Relaxed surfaces of Ca4IrO6 (R-3c)

Miller indices refer to the conventional cell with roughly a = 9.3 Å, c = 11.1 Å. A slab's termination, or an adsorbate's site, needn't be the most stable one. Unless it was free, the lattice is the bulk crystal's, which may come from another functional.

A (11-20) slab with N added as an adsorbate (16 Ca, 4 Ir, 1 N and 24 O atoms, net moment 2.9 μB), relaxed in RPBE with the first 26 atoms held:
45
Lattice="6.6784 0 0 -0.2789 9.3414 0 0 0 23.2169" pbc="T T F"
O 0.262 5.825 6.382
O 2.657 8.188 6.382
Ca 0.937 0.686 6.562
Ca 2.264 3.984 6.562
Ca 4.799 7.007 6.912
O 2.9 1.777 6.967
O 0.3 2.894 6.966
O 4.407 4.685 7.366
O 5.192 9.327 7.366
Ca 4.939 2.335 7.751
Ir 6.444 4.681 7.94
Ca 1.46 7.006 7.95
Ir 3.156 9.331 7.94
O 1.721 4.752 8.649
O 1.2 9.26 8.649
O 6.078 6.384 9.028
O 3.521 7.628 9.028
Ca 1.6 2.335 9.432
O 3.896 1.13 9.588
O 5.983 3.541 9.588
Ca 3.905 5.286 9.741
Ca 5.694 8.726 9.741
Ca 0.566 5.286 10.976
Ca 2.355 8.726 10.976
O 0.557 1.13 11.129
O 2.643 3.541 11.129
Ca 4.977 2.316 11.266
O 2.743 6.404 11.683
O 0.182 7.582 11.666
O 4.488 9.238 12.042
O 5.105 4.705 12.059
Ca 4.81 6.969 12.524
Ir 3.122 4.645 12.792
Ir -0.228 9.318 12.775
Ca 1.586 2.316 12.976
O 1.118 4.687 13.423
O 1.81 9.338 13.359
Ca 1.466 7.026 13.646
O 6.205 1.77 13.752
O 3.605 2.932 13.862
Ca 4.172 0.707 14.135
Ca 5.679 3.951 14.145
O 6.006 7.892 14.402
O 4.351 6.381 14.901
N 4.639 7.685 14.882

A (11-20) slab with N added as an adsorbate (16 Ca, 4 Ir, 1 N and 24 O atoms, net moment 3 μB), relaxed in RPBE with the first 26 atoms held:
45
Lattice="6.6784 0 0 -0.2789 9.3414 0 0 0 23.2169" pbc="T T F"
O 0.262 5.825 6.382
O 2.657 8.188 6.382
Ca 0.937 0.686 6.562
Ca 2.264 3.984 6.562
Ca 4.799 7.007 6.912
O 2.9 1.777 6.967
O 0.3 2.894 6.966
O 4.407 4.685 7.366
O 5.192 9.327 7.366
Ca 4.939 2.335 7.751
Ir 6.444 4.681 7.94
Ca 1.46 7.006 7.95
Ir 3.156 9.331 7.94
O 1.721 4.752 8.649
O 1.2 9.26 8.649
O 6.078 6.384 9.028
O 3.521 7.628 9.028
Ca 1.6 2.335 9.432
O 3.896 1.13 9.588
O 5.983 3.541 9.588
Ca 3.905 5.286 9.741
Ca 5.694 8.726 9.741
Ca 0.566 5.286 10.976
Ca 2.355 8.726 10.976
O 0.557 1.13 11.129
O 2.643 3.541 11.129
Ca 4.876 2.355 11.297
O 0.138 7.614 11.634
O 2.746 6.407 11.813
O 4.528 9.26 12.041
O 5.105 4.748 12.088
Ca 4.798 7.02 12.689
Ir -0.198 9.326 12.752
Ca 1.66 2.292 12.934
Ir 3.167 4.678 12.898
O 1.831 9.309 13.32
O 1.122 4.643 13.399
O 3.738 2.776 13.68
O 6.319 1.697 13.807
Ca 1.29 7.06 13.783
Ca 4.298 0.599 14.177
Ca 5.725 3.846 14.163
O 5.903 8.151 14.296
N 3.732 5.414 14.551
O 3.194 6.468 15.08

A (11-20) slab (16 Ca, 4 Ir and 24 O atoms, net moment 4 μB), relaxed in RPBE with the first 26 atoms held:
44
Lattice="6.6784 0 0 -0.2789 9.3414 0 0 0 23.2169" pbc="T T F"
O 0.262 5.825 6.382
O 2.657 8.188 6.382
Ca 0.937 0.686 6.562
Ca 2.264 3.984 6.562
Ca 4.799 7.007 6.912
O 2.9 1.777 6.967
O 0.3 2.894 6.966
O 4.407 4.685 7.366
O 5.192 9.327 7.366
Ca 4.939 2.335 7.751
Ir 6.444 4.681 7.94
Ca 1.46 7.006 7.95
Ir 3.156 9.331 7.94
O 1.721 4.752 8.649
O 1.2 9.26 8.649
O 6.078 6.384 9.028
O 3.521 7.628 9.028
Ca 1.6 2.335 9.432
O 3.896 1.13 9.588
O 5.983 3.541 9.588
Ca 3.905 5.286 9.741
Ca 5.694 8.726 9.741
Ca 0.566 5.286 10.976
Ca 2.355 8.726 10.976
O 0.557 1.13 11.129
O 2.643 3.541 11.129
Ca 4.939 2.335 11.284
O 2.738 6.385 11.689
O 0.182 7.63 11.689
O 5.06 4.753 12.068
O 4.539 9.26 12.07
Ir 3.104 4.683 12.776
Ca 4.801 7.007 12.768
Ir -0.183 9.332 12.777
Ca 1.601 2.336 12.965
O 1.067 4.687 13.35
O 1.853 9.329 13.352
O 6.24 1.779 13.75
O 3.638 2.897 13.751
Ca 1.466 7.005 13.805
Ca 4.276 0.688 14.156
Ca 5.603 3.986 14.153
O 3.599 5.83 14.335
O 5.998 8.189 14.335

A (11-20) slab with C added as an adsorbate (1 C, 16 Ca, 4 Ir and 24 O atoms, net moment 1.9 μB), relaxed in RPBE with the first 26 atoms held:
45
Lattice="6.6784 0 0 -0.2789 9.3414 0 0 0 23.2169" pbc="T T F"
O 0.262 5.825 6.382
O 2.657 8.188 6.382
Ca 0.937 0.686 6.562
Ca 2.264 3.984 6.562
Ca 4.799 7.007 6.912
O 2.9 1.777 6.967
O 0.3 2.894 6.966
O 4.407 4.685 7.366
O 5.192 9.327 7.366
Ca 4.939 2.335 7.751
Ir 6.444 4.681 7.94
Ca 1.46 7.006 7.95
Ir 3.156 9.331 7.94
O 1.721 4.752 8.649
O 1.2 9.26 8.649
O 6.078 6.384 9.028
O 3.521 7.628 9.028
Ca 1.6 2.335 9.432
O 3.896 1.13 9.588
O 5.983 3.541 9.588
Ca 3.905 5.286 9.741
Ca 5.694 8.726 9.741
Ca 0.566 5.286 10.976
Ca 2.355 8.726 10.976
O 0.557 1.13 11.129
O 2.643 3.541 11.129
Ca 5.031 2.299 11.243
O 2.757 6.278 11.699
O 0.148 7.537 11.709
O 4.469 9.189 12.042
O 5.014 4.638 12.188
Ca 4.777 6.926 12.682
Ir -0.261 9.29 12.756
Ca 1.559 2.225 12.949
Ir 3.046 4.612 12.854
O 0.954 4.691 13.188
O 1.837 9.296 13.394
O 6.097 1.787 13.662
Ca 1.193 7.068 13.776
Ca 4.36 0.417 14.24
Ca 5.792 3.923 14.212
O 5.765 8.064 14.35
O 3.494 3.088 14.382
O 3.763 5.315 14.805
C 2.887 4.264 14.965

A (11-20) slab with C added as an adsorbate (1 C, 16 Ca, 4 Ir and 24 O atoms, net moment 1.9 μB), relaxed in RPBE with the first 26 atoms held:
45
Lattice="6.6784 0 0 -0.2789 9.3414 0 0 0 23.2169" pbc="T T F"
O 0.262 5.825 6.382
O 2.657 8.188 6.382
Ca 0.937 0.686 6.562
Ca 2.264 3.984 6.562
Ca 4.799 7.007 6.912
O 2.9 1.777 6.967
O 0.3 2.894 6.966
O 4.407 4.685 7.366
O 5.192 9.327 7.366
Ca 4.939 2.335 7.751
Ir 6.444 4.681 7.94
Ca 1.46 7.006 7.95
Ir 3.156 9.331 7.94
O 1.721 4.752 8.649
O 1.2 9.26 8.649
O 6.078 6.384 9.028
O 3.521 7.628 9.028
Ca 1.6 2.335 9.432
O 3.896 1.13 9.588
O 5.983 3.541 9.588
Ca 3.905 5.286 9.741
Ca 5.694 8.726 9.741
Ca 0.566 5.286 10.976
Ca 2.355 8.726 10.976
O 0.557 1.13 11.129
O 2.643 3.541 11.129
Ca 4.957 2.277 11.248
O 0.117 7.525 11.628
O 2.691 6.313 11.741
O 4.489 9.223 11.997
O 5.047 4.689 12.116
Ca 4.757 6.988 12.557
Ir -0.239 9.25 12.75
Ca 1.634 2.165 12.923
Ir 3.113 4.612 12.868
O 1.036 4.554 13.31
O 1.833 9.202 13.374
O 3.703 2.731 13.658
Ca 1.132 7.055 13.729
O 6.302 1.65 13.846
Ca 5.743 3.721 14.11
Ca 4.317 0.502 14.152
O 5.744 7.973 14.303
C 3.275 5.314 14.545
O 3.174 5.636 15.688

A (01-12) slab (24 Ca, 6 Ir and 36 O atoms, net moment 6 μB), relaxed in r2SCAN with the first 26 atoms held:
66
Lattice="6.511 0 0 -0.1026 9.3679 0 0 0 28.781" pbc="T T F"
Ca 4.728 0.075 12.106
Ca 1.458 4.785 12.08
Ca 4.69 6.075 12.093
Ca 1.393 8.154 12.093
O 0.184 1.163 12.712
O 3.434 3.741 12.678
O 2.555 6.435 13.295
O 5.776 7.816 13.281
Ca 2.344 1.807 13.74
Ca 5.576 3.096 13.754
O 4.404 0.722 14.315
O 1.1 4.231 14.313
Ir 6.328 0.118 14.384
Ir 3.021 4.802 14.384
O 4.943 5.373 14.455
O 1.639 8.881 14.454
Ca 0.467 6.507 15.015
Ca 3.699 7.797 15.028
O 0.267 1.787 15.487
O 3.488 3.168 15.473
O 2.609 5.863 16.09
O 5.858 8.441 16.056
Ca 1.418 0.16 16.663
Ca 4.65 1.45 16.676
Ca 1.353 3.529 16.675
Ca 4.585 4.818 16.688
Ca 4.863 1.277 7.876
Ca 1.6 3.566 7.864
O 0.664 5.782 8.181
O 3.88 8.432 8.204
O 6.093 3.028 8.535
O 2.839 1.818 8.552
Ca 2.584 6.618 9.206
Ca 5.826 7.576 9.195
O 4.521 5.369 9.604
O 1.196 8.864 9.609
Ir 3.182 0.092 9.718
Ir 6.405 4.755 9.706
O 5.102 0.77 9.998
O 1.831 4.104 9.972
Ca 0.633 1.761 10.433
Ca 3.88 3.096 10.439
O 0.278 6.386 10.921
O 3.492 7.832 10.927
O 2.724 1.104 11.427
O 5.981 3.736 11.412
O 0.065 5.831 17.373
O 3.306 8.533 17.359
O 2.515 1.827 17.862
O 5.739 3.171 17.858
Ca 2.194 6.566 18.519
Ca 5.425 7.77 18.558
O 4.215 5.381 18.832
O 0.913 9.004 18.82
Ir 2.915 0.214 19.039
Ir 6.124 4.784 19.045
O 4.862 0.826 19.273
O 1.573 4.177 19.272
Ca 0.46 1.881 19.491
Ca 3.701 3.13 19.494
O 0.135 6.374 20.118
O 3.359 7.997 20.105
O 2.498 1.439 20.724
O 5.745 3.56 20.723
Ca 4.207 0.243 21.316
Ca 0.938 4.782 21.308

A (12-32) slab (32 Ca, 8 Ir and 48 O atoms, net moment 8 μB), relaxed in r2SCAN:
88
Lattice="9.1795 0 0 -0.2025 11.3483 0 0 0 25.7227" pbc="T T F"
Ca 6.68 3.21 7.28
O 8.799 2.485 7.671
O 7.576 5.22 7.733
O 4.88 2.194 7.94
O 1.235 4.889 7.991
Ca -0.039 6.867 8.036
O 7.147 10.568 8.138
Ca 1.903 1.943 8.24
Ca 5.235 0.118 8.528
O 0.593 11.333 8.528
Ir 8.872 4.07 8.82
Ir 8.609 9.705 8.824
O 1.241 8.444 9.117
O 7.608 8.028 9.341
Ca 3.532 7.707 9.529
O 4.287 5.36 9.63
O 7.246 3.367 9.735
Ca 6.588 5.921 9.714
Ca 8.366 1.211 9.77
O 0.903 2.948 10.039
O 4.168 9.82 9.957
Ca 1.944 10.442 10.031
O 3.272 1.166 10.063
Ca 2.052 4.921 10.128
Ca 4.991 2.934 10.191
O 8.931 5.588 10.2
O 6.175 0.652 10.5
O 8.968 9.911 10.757
Ca 6.477 9.382 10.934
O 5.279 7.461 11.183
Ca 0.261 7.599 11.295
Ir 4.398 0.057 11.36
O 2.506 6.86 11.364
Ir 4.245 5.796 11.633
O 5.995 4.777 11.859
Ca 2.079 2.079 12.025
Ca 8.259 4.037 11.986
O 3.173 4.158 12.05
O 8.914 1.374 12.114
O 2.505 10.748 12.257
O 4.439 1.651 12.627
Ca 6.672 1.012 12.691
Ca 3.53 8.596 12.772
O 5.263 10.359 12.755
Ca 6.49 6.722 13.032
O 7.697 8.724 12.967
Ca 0.25 10.486 12.95
O 8.723 6.083 13.095
O 1.275 8.335 13.466
O 4.248 6.36 13.609
O 0.81 3.576 13.673
Ca 4.903 3.697 13.737
Ca 1.903 5.655 13.698
O 7.166 2.957 13.863
Ir 8.917 1.939 14.089
Ca 3.722 0.135 14.428
O 1.477 0.874 14.358
Ir 8.764 7.677 14.363
O 7.883 0.273 14.54
Ca 6.482 9.7 14.789
O 3.991 9.171 14.966
O 6.987 7.082 15.223
O 4.231 2.146 15.522
Ca 8.171 4.8 15.532
Ca 1.931 2.814 15.594
O 3.08 4.786 15.684
O 0.71 6.568 15.66
Ca 1.836 8.64 15.692
O 8.791 9.262 15.765
Ca 6.574 1.814 16.009
O 5.916 4.368 15.988
Ca 4.796 6.523 15.953
O 8.874 2.374 16.092
Ca 0.451 0.027 16.194
O 5.352 11.055 16.382
O 2.539 10.638 16.606
Ir 4.29 3.664 16.902
Ir 4.35 9.377 16.899
Ca 7.927 7.616 17.195
O 3.187 7.75 17.195
Ca 2.08 5.791 17.483
O 5.813 8.514 17.585
Ca 4.022 0.868 17.687
O 2.747 2.845 17.732
O 8.282 5.54 17.783
O 5.586 2.514 17.99
O 4.363 5.249 18.052
Ca 6.482 4.524 18.442

A (10-11) slab (16 Ca, 4 Ir and 24 O atoms, net moment 2 μB), relaxed in r2SCAN with the first 16 atoms held:
44
Lattice="6.511 0 0 -0.0402 6.5109 0 0 0 27.6006" pbc="T T F"
Ir 6.185 6.224 11.538
O 5.719 4.296 11.915
O 1.596 5.868 11.991
Ca 4.557 2.23 12.27
O 2.429 3.306 12.877
Ca 1.278 1.323 13.187
Ca 3.631 5.456 13.187
O 5.813 0.16 13.497
Ca 0.352 4.549 14.104
O 3.246 0.977 14.383
O 4.803 3.375 14.459
Ir 2.879 2.896 14.835
O 0.954 2.418 15.211
O 2.511 4.816 15.288
Ca 5.406 1.244 15.567
O 6.455 5.633 16.173
Ca 0.585 4.306 7.824
O 3.673 1.029 7.919
O 5.071 3.412 8.072
Ir 3.173 2.788 8.319
O 1.244 2.283 8.612
O 2.522 4.699 8.875
Ca 5.689 1.405 9.065
O 0.047 5.779 9.515
Ca 2.255 0.361 9.782
Ca 4.555 4.693 9.86
O 3.432 2.679 10.263
Ca 1.365 3.691 10.867
O 4.3 0.1 11.111
O 0.154 1.656 11.202
Ca 4.492 4.498 16.42
Ca 2.084 0.361 16.492
O 3.314 2.512 16.733
Ca 1.161 3.595 17.543
O 4.1 6.44 17.548
O 0.06 1.533 17.757
Ir 6.006 6.118 18.157
O 5.411 4.176 18.519
Ca 4.367 2.054 18.69
O 1.473 5.878 18.686
O 2.456 2.987 19.484
Ca 3.51 5.137 19.485
Ca 0.987 1.313 19.826
O 5.38 0.283 19.947

A (01-12) slab (24 Ca, 6 Ir and 36 O atoms, net moment 6 μB), relaxed in r2SCAN:
66
Lattice="6.511 0 0 -0.1026 9.3679 0 0 0 28.7677" pbc="T T F"
Ca 4.952 0.441 7.468
Ca 4.538 6.008 7.829
O 0.217 1.414 8.153
O 3.711 3.704 8.176
O 5.512 7.95 8.433
O 2.586 6.399 8.722
Ca 2.23 1.959 9.314
Ca 5.637 3.125 9.422
O 4.362 0.832 9.55
Ir 6.309 0.148 9.723
O 1.149 4.148 9.744
Ir 3.051 4.773 9.748
O 5.026 5.438 9.878
O 1.596 8.904 9.946
Ca 0.594 6.564 10.124
Ca 3.651 7.915 10.335
O 0.268 1.715 10.947
O 3.556 3.207 10.956
O 2.614 5.818 11.428
O 5.76 8.447 11.36
Ca 1.337 0.09 12.124
Ca 4.639 1.472 12.122
Ca 1.423 3.577 12.121
Ca 4.657 4.946 12.085
O 3.27 8.495 12.695
O 0.092 5.975 12.758
O 5.791 3.259 13.215
O 2.489 1.788 13.289
Ca 2.187 6.544 13.74
Ca 5.401 7.839 13.77
O 4.244 5.491 14.291
Ir 2.981 0.177 14.384
O 4.931 0.81 14.415
Ir 6.185 4.861 14.384
O 0.929 8.911 14.352
O 1.615 4.23 14.477
Ca 0.459 1.882 14.998
Ca 3.673 3.178 15.027
O 3.37 7.933 15.479
O 0.069 6.462 15.552
O 5.767 3.746 16.01
O 2.59 1.227 16.073
Ca 4.625 0.263 16.643
Ca 4.437 6.144 16.647
Ca 1.221 8.25 16.646
Ca 1.203 4.775 16.683
O 3.246 3.904 17.34
O 0.1 1.274 17.408
O 2.304 6.514 17.812
O 5.591 8.006 17.821
Ca 2.209 1.807 18.433
Ca 5.266 3.157 18.644
O 4.263 0.817 18.822
O 0.834 4.283 18.889
Ir 6.165 0.205 19.045
Ir 2.808 4.948 19.02
O 4.71 5.573 19.024
O 1.498 8.889 19.218
Ca 0.223 6.596 19.346
Ca 3.63 7.763 19.453
O 3.273 3.322 20.046
O 0.348 1.771 20.335
O 2.149 6.017 20.592
O 5.643 8.308 20.615
Ca 1.321 3.714 20.939
Ca 0.907 9.28 21.3

A (11-23) slab (32 Ca, 8 Ir and 48 O atoms, net moment 10 μB), relaxed in r2SCAN with the first 34 atoms held:
88
Lattice="6.511 0 0 -0.0624 14.7242 0 0 0 26.8176" pbc="T T F"
O 3.474 7.055 11.28
Ca 0.609 0.054 11.445
Ca 4.73 9.455 11.45
O 1.782 2.485 11.651
Ca 2.384 4.887 11.687
Ir 6.368 3.081 11.773
Ca 3.841 1.275 11.859
O 4.444 3.677 11.895
Ca 5.616 6.108 12.101
Ca 1.433 11.431 12.097
O 2.689 13.831 12.267
Ca 4.665 12.652 12.51
O 2.595 9.424 12.704
O 6.001 1.568 13.037
O 1.14 7.012 12.986
O 5.816 10.74 13.121
Ir 3.061 7.532 13.231
O 0.307 4.324 13.341
O 0.122 13.497 13.425
O 4.983 8.053 13.476
O 3.528 5.641 13.758
Ca 1.458 2.412 13.952
O 3.434 1.233 14.195
Ca 4.69 3.633 14.365
Ca 0.507 8.957 14.361
O 1.679 11.388 14.567
Ca 2.282 13.789 14.603
Ir 6.266 11.984 14.689
Ca 3.739 10.178 14.775
O 4.341 12.58 14.811
Ca 5.576 0.286 15.017
Ca 1.393 5.61 15.012
O 2.649 8.01 15.182
Ca 4.625 6.831 15.426
O 0.53 10.555 7.689
O 0.389 0.772 7.83
Ca 1.711 13.964 7.944
O 3.588 2.327 8.258
O 3.694 12.824 8.373
Ca 4.883 0.61 8.618
Ca 0.994 6.029 8.846
O 1.911 8.317 8.794
Ir 0.038 9.105 8.758
Ca 2.639 10.72 8.782
O 4.642 9.631 8.923
Ca 1.55 2.236 9.061
Ca 3.947 7.337 9.109
O 2.977 5.314 9.22
Ca 5.662 11.88 9.279
Ca 4.586 3.77 9.45
O 2.598 0.361 9.858
O 1.23 12.682 9.931
O 6.088 7.455 10.012
O 5.863 1.88 10.318
Ir 3.127 13.299 10.309
O 0.223 4.611 10.39
O 0.255 10.031 10.512
O 5.044 13.843 10.607
O 3.597 11.402 10.859
Ca 1.485 8.236 11.092
O 2.501 3.61 15.628
O 1.1 1.17 15.84
O 5.905 4.921 15.903
O 5.855 10.31 15.878
Ir 3.01 1.688 16.153
O 0.19 13.243 16.234
O 4.905 2.244 16.402
O 0.056 7.374 16.604
O 3.364 14.582 16.621
Ca 1.111 11.347 16.934
Ca 0.475 3.05 17.122
O 4.099 6.294 17.514
Ca 4.709 13.092 17.619
Ca 3.324 4.242 17.722
Ir 5.986 5.686 17.708
Ca 2.237 7.542 17.689
O 1.385 5.277 17.78
Ca 1.336 14.515 17.898
Ca 5.8 9.064 17.989
O 2.45 2.06 18.125
O 1.445 9.664 18.373
O 2.561 12.281 18.358
O 5.882 0.019 18.63
Ca 4.646 1.68 18.708
O 5.461 4.059 18.657
Ir 3.212 10.474 18.685
O 4.982 11.096 18.692
O 3.805 8.723 18.94

A (21-31) slab (32 Ca, 8 Ir and 48 O atoms, net moment 8 μB), relaxed in r2SCAN with the first 38 atoms held:
88
Lattice="6.511 0 0 -0.2231 14.4679 0 0 0 28.5484" pbc="T T F"
O 4.803 10.345 11.855
O 2.511 12.005 11.935
O 5.759 4.21 12.137
Ca 2.086 14.359 12.074
Ir 2.879 10.09 12.407
O -0.056 13.136 12.351
O 5.813 7.045 12.463
O 0.221 1.503 12.678
Ca 3.671 5.822 12.741
O 3.246 8.176 12.879
O 0.954 9.836 12.96
Ca 4.479 12.242 13.157
O 4.344 0.069 13.326
Ca 4.597 2.532 13.395
O 2.469 3.767 13.444
Ca 5.406 8.953 13.812
Ir 6.043 14.427 13.891
Ca 0.392 5.433 13.97
O 3.328 10.619 14.337
Ca 1.2 11.853 14.387
O 1.453 14.316 14.456
Ca 1.318 2.143 14.624
O 4.843 4.549 14.822
O 2.551 6.21 14.903
Ca 2.127 8.563 15.041
O 5.576 12.883 15.104
O -0.016 7.341 15.318
O 5.853 1.249 15.431
Ir 2.919 4.295 15.375
O 0.038 10.175 15.645
Ca 3.711 0.026 15.708
O 3.286 2.38 15.846
O 0.994 4.041 15.927
Ca 4.519 6.447 16.125
O 4.161 8.741 16.293
Ca 4.414 11.205 16.362
O 2.286 12.439 16.412
Ca 5.446 3.157 16.779
O 2.135 1.045 7.654
Ca 0.475 2.499 8.342
Ca 1.053 13.69 8.664
O 4.926 1.668 8.952
O 2.491 3.372 9.182
Ir 2.99 1.372 9.372
O -0.005 4.443 9.448
Ca 1.978 5.578 9.353
O 5.931 12.49 9.572
O 0.064 7.365 9.787
O 3.061 13.845 9.81
Ca 3.845 11.739 9.982
O 1.088 1.057 10.07
Ca 4.511 3.631 10.121
O 4.083 5.966 10.384
O 2.555 9.652 10.419
Ca 4.534 8.222 10.67
Ca 5.539 0.253 10.793
Ir 6.106 5.788 10.907
Ca 0.437 11.271 11.157
O 3.504 1.844 11.297
Ca 1.326 3.159 11.47
O 1.523 5.658 11.549
Ca 1.298 7.992 11.568
Ir 6.109 8.595 16.904
Ca 0.221 14.071 16.918
Ca 1.159 6.019 17.285
O 3.356 4.913 17.355
O 1.567 8.393 17.471
Ca 1.141 10.74 17.672
O 4.629 13.262 17.732
O 2.58 0.394 17.943
Ca 2.334 2.844 18.022
O 0.022 1.606 18.13
O 5.46 7.028 18.129
Ir 2.72 12.93 18.339
Ca 3.672 8.793 18.442
O 5.66 9.953 18.351
O 3.175 10.973 18.624
O 0.351 4.354 18.679
O 0.726 12.728 18.901
O 4.536 2.947 19.034
Ca 4.573 0.689 19.193
Ca 4.812 5.134 19.163
Ca 5.124 11.903 19.483
Ir -0.01 2.67 19.76
Ca 1.53 0.152 20.211
O 3.296 13.389 20.19
O 1.796 2.481 20.264
O 6.077 1.106 20.799

A (31-42) slab (40 Ca, 10 Ir and 60 O atoms, net moment 9.9 μB), relaxed in r2SCAN:
110
Lattice="6.511 0 0 -0.2632 20.4795 0 0 0 25.5129" pbc="T T F"
Ca 0.428 2.709 7.426
O 2.851 2.219 7.603
O 6.098 15.757 7.813
O 0.031 12.309 7.909
Ca 5.625 10.019 7.957
O 5.092 3.967 8.059
Ca 3.936 0.051 8.301
O 5.963 0.971 8.355
O 3.481 10.222 8.435
O 4.228 13.633 8.446
Ca 2.303 12.17 8.518
Ir 3.167 3.782 8.559
Ir 6.07 13.987 8.608
O 2.331 18.341 8.561
O 2.891 5.814 8.703
O 0.079 7.778 8.664
Ca 4.307 16.797 8.74
Ca 2.448 8.147 8.938
Ca 5.079 6.024 9.193
O 1.268 3.559 9.293
O 1.417 14.227 9.262
Ca 1.083 16.495 9.417
Ca 0.433 19.884 9.509
O 4.826 18.757 9.869
Ca 5.676 2.745 10.031
O -0.072 10.144 9.952
O 5.647 15.288 10.197
O 2.912 0.098 10.293
O 4.333 8.228 10.283
O 3.751 4.261 10.435
Ir 2.853 18.498 10.544
Ir 6.257 8.228 10.605
Ca 3.591 14.202 10.615
Ca 4.333 10.631 10.706
O 3.112 16.464 10.703
Ca 1.657 5.461 10.751
O 2.415 12.071 10.78
Ca 2.339 2.21 11.046
O 1.68 8.054 11.12
O 0.328 0.875 11.165
O 0.912 18.142 11.206
O 6.027 6.344 11.356
Ca 0.489 13.64 11.555
Ca 4.511 20.415 11.626
Ca 1.268 10.278 11.715
O 0.386 3.689 11.853
Ca 5.404 17.192 11.951
O 4.433 2.181 12.131
O 4.923 12.599 12.058
Ca 4.761 4.673 12.532
O 5.941 8.983 12.506
Ca 3.778 7.879 12.556
O 3.398 18.649 12.59
O 2.6 14.262 12.709
Ir 6.368 1.987 12.756
O 3.362 10.192 12.804
Ir 2.981 12.227 12.756
O 2.564 5.804 12.923
O 0.021 15.47 13.007
Ca 2.184 16.574 12.957
Ca 1.201 19.78 12.981
O 1.792 1.793 13.382
O 1.04 11.854 13.455
Ca 0.558 7.261 13.562
O 5.839 0.285 13.66
Ca 4.695 14.175 13.798
Ca 1.451 4.038 13.887
Ca 5.473 10.814 13.958
O -0.065 18.109 14.157
O 5.898 3.099 14.348
O 5.051 6.311 14.307
O 4.282 16.399 14.393
Ca 3.887 1.764 14.467
O 3.548 12.382 14.733
O 2.85 7.989 14.81
Ca 1.629 13.822 14.807
Ca 4.306 18.993 14.762
Ca 2.371 10.252 14.898
Ir 6.216 16.225 14.908
Ir 3.109 5.955 14.969
O 2.211 20.193 15.078
O 3.313 3.876 15.22
O 1.629 16.225 15.23
O 0.315 9.165 15.316
Ca 0.549 1.229 15.481
O 1.136 5.696 15.644
O 6.034 14.31 15.561
Ca 5.53 4.569 16.004
Ca 4.879 7.958 16.096
O 4.957 0.415 16.22
O 4.545 10.226 16.251
Ca 0.884 18.429 16.32
Ca 3.515 16.307 16.575
Ca 1.655 7.656 16.773
O 5.883 16.675 16.848
O 3.071 18.639 16.81
Ir -0.107 10.466 16.905
Ir 3.059 0.191 16.954
O 3.631 6.113 16.952
Ca 3.66 12.283 16.995
O 1.734 10.82 17.067
O 2.481 14.231 17.078
O 0.263 3.003 17.158
Ca 2.29 3.923 17.212
O 1.134 0.007 17.454
O 5.931 12.144 17.604
Ca 0.338 14.434 17.556
O 6.375 8.696 17.7
O 3.374 1.755 17.91
Ca 5.797 1.265 18.087

A (10-14) slab (32 Ca, 8 Ir and 48 O atoms, net moment 8 μB), relaxed in r2SCAN with the first 36 atoms held:
88
Lattice="9.2363 0 0 0 11.4672 0 0 0 25.6316" pbc="T T F"
Ir 4.618 0.202 11.153
Ca 0.026 3.069 11.153
Ca 5.889 3.069 11.153
Ir 4.618 5.935 11.153
Ca 3.347 8.802 11.153
Ca 9.21 8.802 11.153
O 3.59 4.332 11.82
O 5.646 10.065 11.82
Ca 7.576 0.124 12.102
Ca 1.661 5.858 12.102
O 0.607 1.076 12.175
O 6.232 5.294 12.157
O 8.629 6.809 12.175
O 3.005 11.027 12.157
O 5.226 1.306 12.771
Ca 2.958 2.258 12.843
O 7.623 2.822 12.788
O 4.011 7.04 12.771
Ca 6.279 7.991 12.843
O 1.614 8.555 12.788
O 1.028 3.784 13.125
O 8.209 9.517 13.125
Ir 0 2.18 13.792
Ca 4.592 5.047 13.792
Ca 7.966 5.047 13.792
Ir 0 7.914 13.792
Ca 1.271 10.781 13.792
Ca 4.644 10.781 13.792
O 8.209 0.577 14.46
O 1.028 6.31 14.46
Ca 6.279 2.103 14.741
Ca 2.958 7.836 14.741
O 1.614 1.538 14.796
O 4.011 3.054 14.814
O 7.623 7.272 14.796
O 5.226 8.788 14.814
O 8.57 5.668 7.812
O 0.666 11.402 7.812
O 2.121 5.056 7.936
O 7.116 10.79 7.936
Ca 5.167 0.514 8.375
Ca 4.07 6.248 8.375
Ir 0.269 4.206 8.493
Ir 8.967 9.939 8.493
Ca 8.258 1.258 8.728
Ca 0.979 6.991 8.728
O 1.095 2.46 9.255
O 8.142 8.194 9.255
O 7.824 3.444 9.355
O 1.413 9.177 9.355
O 5.148 4.778 9.521
O 4.088 10.512 9.521
Ca 2.951 3.73 9.665
Ca 6.285 9.464 9.665
Ca 1.859 0.201 9.972
Ca 7.377 5.934 9.972
O 6.3 0.96 10.211
O 0.54 5.088 10.213
O 2.937 6.693 10.211
O 8.696 10.821 10.213
O 3.685 1.757 10.341
O 5.551 7.491 10.341
O 6.268 4.751 15.335
O 2.968 10.485 15.335
O 8.665 3.286 15.451
Ca 1.645 4.206 15.487
O 0.571 9.019 15.451
Ca 7.591 9.94 15.487
O 3.623 5.676 15.772
O 5.613 11.41 15.772
Ca 9.219 1.311 16.4
Ca 3.647 1.353 16.431
Ca 0.017 7.045 16.4
Ca 5.589 7.087 16.431
Ir 4.727 4.067 16.473
Ir 4.509 9.801 16.473
O 5.949 2.442 17.078
O 3.287 8.176 17.078
Ca 7.507 4.188 17.215
Ca 1.73 9.922 17.215
O 3.068 3.435 17.343
O 6.168 9.169 17.343
O 0.624 5.298 17.438
O 8.613 11.031 17.438
O 5.457 5.265 17.864
Ca 2.876 5.69 17.915
O 3.78 10.999 17.864
Ca 6.36 11.423 17.915
